Relaxed surfaces of WRu3 (P63/mmc)

Miller indices refer to the conventional cell with roughly a = 5.5 Å, c = 4.4 Å. A slab's termination, or an adsorbate's site, needn't be the most stable one. Unless it was free, the lattice is the bulk crystal's, which may come from another functional.

A (0001) slab with O added as an adsorbate (ORu12W4), relaxed in RPBE with the first 8 atoms held:
17
Lattice="5.5279 0 0 -2.7639 4.7873 0 0 0 21.3198" pbc="T T F"
Ru 0 1.599 6.171
Ru -1.379 3.988 6.171
Ru 1.379 3.988 6.171
W 2.764 1.596 6.285
W 0 3.192 8.226
Ru 1.395 0.805 8.294
Ru 4.133 0.805 8.294
Ru 2.764 3.176 8.294
Ru 0 1.601 10.491
Ru -1.376 4.006 10.541
Ru 1.376 4.006 10.541
W 2.764 1.604 10.584
W 0 3.24 12.59
Ru 2.764 3.178 12.617
Ru 1.47 0.753 12.694
Ru 4.058 0.753 12.694
O 0 1.691 13.823

A (0001) slab with O added as an adsorbate (ORu12W4), relaxed in RPBE with the first 8 atoms held:
17
Lattice="5.5279 0 0 -2.7639 4.7873 0 0 0 21.3198" pbc="T T F"
Ru 0 1.599 6.171
Ru -1.379 3.988 6.171
Ru 1.379 3.988 6.171
W 2.764 1.596 6.285
W 0 3.192 8.226
Ru 1.395 0.805 8.294
Ru 4.133 0.805 8.294
Ru 2.764 3.176 8.294
Ru 0.008 1.611 10.529
Ru -1.365 3.989 10.529
Ru 1.376 3.986 10.465
W 2.767 1.598 10.577
Ru 1.418 0.819 12.623
W 0.012 3.198 12.623
Ru 4.167 0.711 12.679
Ru 2.699 3.254 12.679
O -1.3 2.441 13.892
